Relaxed structures from a DFT study of Be on Ga's site at the Ga core of the 30° Shockley partial in GaAs (F-43m)

They can include metastable forms and reference structures, such as a clean host or a free molecule. Learned potentials proposed many of the starting structures, and made any amorphous part.

The defect in the dipole's cell (As288BeGa287, charge -1), relaxed in r2SCAN:
576
Lattice="21.4436 -19.6645 0.9696 20.3312 19.6645 -0.8532 0 0 16.0337" pbc="T T T"
As 12.5 9.408 -0.361
Ga 28.715 10.22 -0.287
As 17.2 6.135 -0.183
As 24.148 6.126 -0.152
Ga 19.524 6.943 -0.151
Ga 26.455 6.936 -0.206
As 19.493 9.395 -0.164
As 26.42 9.387 -0.21
Ga 14.84 10.213 -0.233
Ga 21.813 10.201 -0.157
As 14.861 12.674 -0.206
Ga 24.115 13.469 -0.15
As 21.913 2.855 -0.072
Ga 17.264 3.686 -0.118
Ga 24.218 3.676 -0.098
As 21.806 12.657 -0.123
Ga 17.197 13.481 -0.132
As 24.137 15.927 -0.075
Ga 22.026 0.405 0.045
As 17.256 15.939 -0.046
Ga 19.588 16.77 -0.019
As 12.968 -0.456 0.142
Ga 15.214 0.416 0.053
Ga 26.861 -2.853 0.236
Ga 12.984 -2.918 0.288
As 29.297 -6.935 0.401
As 31.646 -3.586 0.395
Ga 10.724 -6.308 0.47
Ga 31.629 -6.068 0.495
As 10.755 -3.898 0.477
As 8.388 -7.01 0.596
Ga 6.097 -2.905 0.72
Ga 34.006 -2.81 0.861
As 6.14 -0.428 0.86
Ga 3.901 0.44 0.967
As 41.227 -0.428 1.1
Ga 38.938 0.407 1.16
As 4.22 2.884 1.204
As 34.165 -0.367 1.279
Ga 6.581 3.687 1.268
As 6.637 6.146 1.369
Ga 34.489 3.746 1.505
As 34.525 6.189 1.535
Ga 8.984 6.932 1.557
Ga 11.337 10.254 1.62
As 11.427 2.81 1.683
As 32.19 2.994 1.674
As 13.693 6.133 1.722
Ga 29.903 6.996 1.672
As 29.882 9.435 1.698
As 9.581 -0.623 1.765
Ga 13.744 3.677 1.798
Ga 27.677 3.682 1.85
As 27.618 6.136 1.792
Ga 16.024 6.947 1.808
As 16.009 9.403 1.786
Ga 18.341 10.208 1.848
Ga 25.265 10.194 1.809
As 25.259 12.648 1.838
As 18.435 2.86 1.911
As 25.378 2.863 1.914
Ga 20.748 3.678 1.921
As 20.682 6.127 1.865
Ga 22.997 6.943 1.858
As 22.955 9.392 1.859
As 18.345 12.665 1.877
Ga 20.669 13.475 1.902
As 23.218 -0.416 2.048
As 30.043 -0.408 1.953
Ga 25.518 0.411 2.01
As 20.712 15.935 1.979
Ga 23.027 16.767 1.961
As 16.277 -0.413 2.114
Ga 11.764 0.396 2.075
Ga 18.576 0.413 2.069
As 18.731 -16.791 2.209
Ga 21.043 -15.96 2.176
As 21.042 -3.683 2.19
Ga 16.407 -2.866 2.217
Ga 23.355 -2.866 2.191
As 21.106 -13.503 2.251
Ga 16.496 -12.67 2.312
Ga 23.426 -12.684 2.261
As 16.499 -10.219 2.335
As 23.449 -10.227 2.289
Ga 18.808 -9.405 2.291
Ga 25.775 -9.413 2.332
As 18.787 -6.952 2.274
As 25.768 -6.955 2.306
Ga 21.099 -6.135 2.257
As 14.114 -3.704 2.307
As 28.052 -3.677 2.284
Ga 30.375 -2.821 2.32
Ga 14.151 -6.159 2.352
Ga 28.095 -6.133 2.377
Ga 9.552 -3.013 2.409
Ga 32.171 0.653 2.376
As 30.454 -10.257 2.484
Ga 11.867 -9.443 2.468
As 11.857 -6.999 2.496
As 32.798 -6.934 2.536
Ga 7.227 -6.207 2.616
As 7.248 -3.76 2.671
Ga 7.492 0.413 2.748
Ga 35.144 -6.154 2.759
As 35.196 -3.695 2.844
Ga 37.554 -2.896 2.94
As 2.834 -0.429 2.977
Ga 0.549 0.414 3.039
As 37.793 -0.44 3.147
Ga 35.511 0.364 3.244
As 7.796 2.828 3.26
As 35.617 2.855 3.46
Ga 10.17 3.588 3.609
As 10.166 6.074 3.594
Ga 33.375 6.988 3.561
Ga 31.082 3.847 3.689
As 31.048 6.261 3.68
Ga 12.498 6.933 3.701
As 12.506 9.407 3.652
Ga 28.717 10.219 3.724
As 14.928 2.857 3.846
As 28.84 2.862 3.842
As 17.195 6.13 3.829
Ga 26.456 6.953 3.801
As 26.412 9.402 3.813
Ga 14.846 10.218 3.787
As 14.855 12.681 3.808
As 21.918 2.86 3.936
Ga 17.256 3.678 3.896
Ga 24.216 3.69 3.914
As 24.149 6.142 3.87
Ga 19.521 6.947 3.867
As 19.499 9.398 3.855
Ga 21.832 10.191 3.909
As 21.814 12.656 3.895
Ga 17.193 13.478 3.892
Ga 24.125 13.474 3.866
As 24.179 15.939 3.933
Ga 22.061 0.411 4.043
Ga 28.913 0.382 3.978
As 17.239 15.937 3.977
Ga 19.571 16.758 4.005
As 19.767 -0.413 4.064
As 26.627 -0.419 4.057
Ga 15.056 0.413 4.087
As 22.184 -16.786 4.174
Ga 17.579 -15.966 4.231
Ga 24.512 -15.954 4.185
As 17.576 -3.688 4.218
As 24.53 -3.689 4.219
Ga 19.878 -2.864 4.185
As 12.731 -0.435 4.199
As 17.639 -13.506 4.299
As 24.584 -13.498 4.269
Ga 19.948 -12.684 4.264
Ga 26.916 -12.684 4.333
As 19.964 -10.226 4.292
Ga 22.28 -9.409 4.289
As 15.325 -6.963 4.341
As 22.265 -6.954 4.271
Ga 17.628 -6.14 4.28
Ga 24.586 -6.142 4.294
Ga 12.936 -2.885 4.3
Ga 26.849 -2.862 4.253
As 13.045 -10.241 4.438
As 26.951 -10.222 4.351
Ga 15.345 -9.412 4.351
As 29.3 -6.932 4.408
As 31.662 -3.584 4.399
Ga 29.287 -9.406 4.46
Ga 10.663 -6.146 4.489
Ga 31.634 -6.067 4.501
As 10.634 -3.664 4.501
As 8.377 -6.996 4.607
Ga 6.164 -2.908 4.724
As 6.415 -0.441 4.818
Ga 34.046 -2.848 4.855
Ga 4.088 0.413 4.94
Ga 32.257 0.649 4.859
As 41.157 -0.435 5.132
Ga 38.87 0.409 5.204
As 4.248 2.872 5.203
As 34.381 -0.432 5.274
Ga 6.596 3.676 5.262
As 6.647 6.139 5.366
Ga 34.511 3.751 5.484
As 34.533 6.193 5.544
As 32.228 2.974 5.637
Ga 8.988 6.931 5.558
Ga 11.335 10.256 5.626
As 11.386 2.787 5.715
As 13.683 6.117 5.735
Ga 29.896 7.005 5.71
As 29.882 9.441 5.716
Ga 13.726 3.655 5.816
Ga 27.668 3.688 5.828
As 27.612 6.141 5.8
Ga 16.019 6.943 5.82
As 16.025 9.398 5.798
Ga 25.203 10.179 5.826
As 30.244 -0.351 5.947
As 18.443 2.864 5.917
As 25.372 2.862 5.921
Ga 20.753 3.69 5.928
As 20.687 6.135 5.877
Ga 22.987 7.003 5.868
Ga 18.373 10.19 5.896
As 25.248 12.636 5.858
As 18.357 12.654 5.882
Ga 20.694 13.448 5.945
Ga 18.594 0.416 6.041
Ga 25.482 0.41 6.047
As 22.885 9.441 5.982
As 20.723 15.918 5.982
Ga 23.03 16.77 5.957
As 16.303 -0.417 6.06
As 23.192 -0.419 6.075
As 18.717 -16.79 6.221
Ga 21.032 -15.957 6.188
As 21.039 -3.684 6.205
Ga 16.409 -2.869 6.21
Ga 23.35 -2.868 6.204
As 21.101 -13.5 6.261
Ga 16.502 -12.667 6.318
Ga 23.42 -12.676 6.272
As 16.501 -10.217 6.348
As 23.45 -10.22 6.298
Ga 18.809 -9.403 6.302
Ga 25.777 -9.405 6.343
As 18.786 -6.951 6.288
As 25.776 -6.946 6.314
Ga 14.156 -6.162 6.346
Ga 21.098 -6.137 6.269
As 14.117 -3.708 6.285
As 28.076 -3.658 6.288
Ga 30.404 -2.784 6.319
Ga 11.623 0.385 6.273
Ga 11.868 -9.446 6.441
As 11.861 -7.004 6.437
Ga 28.106 -6.119 6.384
As 30.454 -10.257 6.49
As 32.794 -6.933 6.546
Ga 7.211 -6.223 6.636
Ga 9.517 -3.012 6.627
As 7.221 -3.78 6.717
Ga 35.138 -6.151 6.779
As 35.18 -3.691 6.879
As 2.872 -0.423 6.916
Ga 7.346 0.431 6.949
Ga 37.534 -2.884 6.961
Ga 0.583 0.416 6.994
As 37.709 -0.421 7.203
As 9.514 -0.617 7.256
Ga 35.414 0.442 7.334
As 7.757 2.852 7.289
As 35.601 2.901 7.481
Ga 10.147 3.605 7.631
As 10.156 6.084 7.605
Ga 33.368 6.993 7.567
Ga 31.084 3.728 7.675
As 31.067 6.181 7.677
Ga 12.493 6.936 7.708
As 12.501 9.409 7.656
Ga 28.704 10.219 7.73
As 28.812 2.886 7.839
As 17.216 6.151 7.834
Ga 26.445 6.944 7.811
As 26.411 9.392 7.807
Ga 14.843 10.211 7.784
As 14.864 12.673 7.811
Ga 29 0.443 7.912
As 14.955 2.861 7.852
As 21.913 2.857 7.945
Ga 17.27 3.701 7.898
Ga 24.215 3.688 7.918
As 24.14 6.134 7.864
Ga 19.533 7.008 7.866
As 19.644 9.449 7.854
Be 21.806 10.207 7.861
As 21.807 12.499 7.894
Ga 24.058 13.439 7.868
Ga 17.204 13.476 7.885
As 24.128 15.906 7.942
As 26.699 -0.407 8.033
As 17.258 15.937 7.971
Ga 19.592 16.767 7.998
As 19.724 -0.412 8.081
Ga 15.215 0.422 8.069
Ga 22.025 0.408 8.061
As 22.193 -16.786 8.173
Ga 17.58 -15.961 8.247
Ga 24.521 -15.956 8.183
As 17.56 -3.683 8.228
As 24.541 -3.682 8.225
Ga 19.864 -2.862 8.194
As 12.97 -0.454 8.159
As 17.638 -13.502 8.31
As 24.587 -13.5 8.268
Ga 19.948 -12.682 8.275
Ga 26.922 -12.694 8.334
As 19.968 -10.225 8.301
Ga 22.284 -9.407 8.299
As 22.271 -6.952 8.279
Ga 17.616 -6.137 8.29
Ga 24.592 -6.136 8.302
Ga 12.984 -2.916 8.305
Ga 26.861 -2.854 8.253
As 13.024 -10.221 8.446
As 26.952 -10.229 8.357
Ga 15.333 -9.412 8.361
As 15.31 -6.959 8.352
As 29.296 -6.935 8.418
As 31.645 -3.586 8.411
Ga 29.286 -9.409 8.467
Ga 10.722 -6.308 8.487
Ga 31.627 -6.068 8.512
As 10.755 -3.898 8.494
As 8.386 -7.01 8.613
Ga 6.086 -2.916 8.738
Ga 34.005 -2.81 8.878
As 6.137 -0.436 8.877
Ga 3.901 0.439 8.984
As 41.227 -0.429 9.117
Ga 38.939 0.408 9.177
As 4.219 2.884 9.221
As 34.164 -0.366 9.296
Ga 6.58 3.687 9.284
As 6.637 6.145 9.386
Ga 34.489 3.746 9.522
As 34.525 6.189 9.552
Ga 8.983 6.931 9.573
Ga 11.335 10.254 9.633
As 11.428 2.811 9.699
As 32.19 2.994 9.691
As 13.695 6.134 9.737
Ga 29.902 6.995 9.688
As 22.883 9.441 9.727
As 29.884 9.435 9.709
As 9.581 -0.624 9.782
Ga 13.745 3.679 9.813
As 27.616 6.137 9.805
Ga 16.026 6.953 9.817
As 16.028 9.406 9.794
Ga 18.375 10.196 9.807
Ga 25.205 10.184 9.809
As 25.253 12.642 9.844
As 18.437 2.864 9.926
As 25.379 2.861 9.925
Ga 20.748 3.69 9.934
Ga 27.677 3.683 9.866
As 20.686 6.136 9.87
Ga 22.986 7.004 9.857
As 18.356 12.659 9.888
Ga 20.693 13.449 9.859
As 30.043 -0.408 9.97
Ga 25.519 0.41 10.025
As 20.716 15.917 9.988
Ga 23.023 16.764 9.97
As 16.278 -0.412 10.13
As 23.218 -0.416 10.064
Ga 11.763 0.396 10.091
Ga 18.576 0.417 10.085
As 18.731 -16.791 10.226
Ga 21.042 -15.959 10.193
As 21.042 -3.683 10.207
Ga 16.407 -2.864 10.233
Ga 23.355 -2.866 10.208
As 21.106 -13.502 10.268
Ga 16.496 -12.67 10.329
Ga 23.426 -12.684 10.278
As 23.449 -10.226 10.306
Ga 18.808 -9.404 10.308
Ga 25.775 -9.412 10.349
As 18.788 -6.951 10.291
As 25.768 -6.955 10.323
Ga 21.1 -6.135 10.274
As 14.115 -3.703 10.324
As 28.052 -3.677 10.301
Ga 30.375 -2.821 10.337
As 16.5 -10.219 10.352
Ga 14.151 -6.158 10.369
Ga 28.094 -6.133 10.394
Ga 9.55 -3.014 10.424
Ga 32.171 0.654 10.393
As 30.453 -10.257 10.5
Ga 11.868 -9.443 10.483
As 11.858 -6.999 10.512
As 32.797 -6.934 10.552
Ga 7.217 -6.21 10.63
As 7.247 -3.762 10.686
Ga 35.144 -6.154 10.772
Ga 7.49 0.411 10.762
As 35.195 -3.694 10.86
Ga 37.554 -2.896 10.952
As 2.834 -0.431 10.993
Ga 0.551 0.416 11.053
As 37.792 -0.439 11.163
Ga 35.51 0.364 11.261
As 7.795 2.826 11.276
As 35.617 2.855 11.477
Ga 10.169 3.588 11.625
As 10.166 6.074 11.61
Ga 33.375 6.988 11.577
Ga 31.082 3.847 11.706
As 31.047 6.261 11.695
Ga 12.498 6.934 11.714
As 12.506 9.408 11.663
Ga 28.715 10.219 11.729
As 17.196 6.13 11.84
Ga 26.456 6.952 11.815
As 26.41 9.401 11.798
Ga 14.846 10.218 11.784
Ga 21.834 10.192 11.809
As 14.856 12.681 11.821
As 14.929 2.857 11.861
As 21.917 2.86 11.947
As 28.84 2.862 11.857
Ga 17.256 3.678 11.909
Ga 24.216 3.69 11.919
As 24.148 6.142 11.855
Ga 19.521 6.948 11.866
As 19.5 9.399 11.851
As 21.815 12.655 11.89
Ga 17.194 13.479 11.888
Ga 24.124 13.475 11.865
As 24.179 15.939 11.945
Ga 28.913 0.382 11.995
As 17.24 15.937 11.99
Ga 19.572 16.759 12.002
As 19.767 -0.413 12.079
As 26.627 -0.419 12.073
Ga 15.056 0.413 12.103
Ga 22.061 0.411 12.058
As 22.185 -16.784 12.19
Ga 17.579 -15.966 12.248
Ga 24.512 -15.953 12.202
As 17.576 -3.688 12.234
As 24.531 -3.689 12.236
Ga 19.878 -2.864 12.201
As 12.731 -0.435 12.215
As 17.639 -13.505 12.316
As 24.584 -13.497 12.286
Ga 19.948 -12.683 12.281
Ga 26.916 -12.684 12.349
As 19.964 -10.226 12.309
Ga 22.28 -9.409 12.307
As 22.265 -6.954 12.288
Ga 17.628 -6.14 12.296
Ga 24.586 -6.142 12.312
Ga 12.936 -2.885 12.316
Ga 26.849 -2.863 12.269
As 26.952 -10.222 12.368
Ga 15.344 -9.412 12.368
As 15.325 -6.963 12.357
As 29.3 -6.932 12.425
As 31.662 -3.583 12.416
As 13.045 -10.241 12.454
Ga 29.288 -9.405 12.477
Ga 10.663 -6.146 12.503
Ga 31.634 -6.067 12.517
As 10.634 -3.664 12.517
As 8.377 -6.996 12.618
Ga 6.164 -2.908 12.738
As 6.415 -0.441 12.835
Ga 34.046 -2.848 12.87
Ga 32.257 0.649 12.877
Ga 4.088 0.413 12.954
As 41.156 -0.434 13.144
Ga 38.87 0.409 13.219
As 4.248 2.872 13.219
As 34.381 -0.433 13.291
Ga 6.596 3.677 13.277
As 6.648 6.139 13.382
Ga 34.511 3.751 13.501
As 34.533 6.193 13.561
Ga 8.989 6.932 13.574
Ga 11.337 10.256 13.639
As 11.385 2.787 13.731
As 32.228 2.974 13.654
Ga 29.897 7.005 13.725
As 29.878 9.442 13.726
Ga 13.724 3.653 13.831
Ga 27.668 3.686 13.844
As 13.68 6.116 13.751
As 27.612 6.14 13.813
Ga 16.016 6.938 13.828
As 16.006 9.396 13.806
Ga 25.263 10.19 13.826
As 18.44 2.861 13.932
As 25.371 2.863 13.931
Ga 20.752 3.678 13.942
As 20.684 6.127 13.882
Ga 22.998 6.941 13.87
As 22.953 9.39 13.85
Ga 18.339 10.203 13.852
As 25.253 12.642 13.863
As 18.348 12.66 13.893
Ga 20.673 13.474 13.903
As 30.243 -0.351 13.965
As 20.72 15.934 13.99
Ga 23.034 16.774 13.966
As 16.302 -0.419 14.077
As 23.192 -0.419 14.091
Ga 18.594 0.413 14.057
Ga 25.481 0.41 14.062
As 18.717 -16.79 14.238
Ga 21.032 -15.957 14.205
As 21.039 -3.684 14.221
Ga 16.408 -2.871 14.226
Ga 23.351 -2.868 14.22
As 21.101 -13.5 14.278
Ga 16.502 -12.667 14.335
Ga 23.42 -12.676 14.289
As 23.45 -10.219 14.315
Ga 18.809 -9.404 14.319
As 18.786 -6.951 14.305
As 25.776 -6.946 14.331
Ga 21.097 -6.137 14.286
As 14.117 -3.709 14.302
As 28.076 -3.657 14.306
Ga 30.404 -2.784 14.336
Ga 11.623 0.385 14.289
As 16.501 -10.217 14.365
Ga 25.778 -9.405 14.36
Ga 14.156 -6.162 14.363
Ga 28.106 -6.119 14.401
As 30.456 -10.257 14.506
Ga 11.866 -9.446 14.456
As 11.861 -7.004 14.453
As 32.795 -6.933 14.562
Ga 7.221 -6.219 14.649
Ga 9.519 -3.011 14.642
As 7.222 -3.777 14.732
Ga 35.139 -6.151 14.791
As 35.18 -3.691 14.895
As 2.872 -0.421 14.932
Ga 37.534 -2.884 14.973
Ga 0.582 0.415 15.007
Ga 7.348 0.434 14.964
As 37.71 -0.422 15.219
As 9.515 -0.616 15.273
As 7.758 2.854 15.305
Ga 35.415 0.441 15.351
As 35.601 2.9 15.497
Ga 10.148 3.606 15.648
As 10.156 6.085 15.622
Ga 33.368 6.993 15.584
Ga 31.084 3.729 15.691
As 31.066 6.181 15.694
Ga 12.493 6.935 15.725
Ga 28.999 0.443 15.929
As 14.949 2.854 15.869
As 28.811 2.886 15.856
As 26.698 -0.405 16.05
As 19.723 -0.413 16.098
As 22.193 -16.787 16.189
Ga 24.521 -15.956 16.199
As 17.559 -3.684 16.245
As 24.541 -3.682 16.242
Ga 19.864 -2.864 16.211
Ga 17.58 -15.961 16.264
As 17.638 -13.502 16.327
As 24.587 -13.5 16.285
Ga 19.948 -12.682 16.292
As 19.967 -10.225 16.318
Ga 22.284 -9.407 16.316
As 22.271 -6.952 16.296
Ga 17.616 -6.138 16.307
Ga 24.592 -6.136 16.318
Ga 26.922 -12.694 16.35
As 26.954 -10.229 16.374
Ga 15.331 -9.412 16.377
As 15.309 -6.959 16.369
As 13.021 -10.221 16.463
Ga 29.288 -9.41 16.484
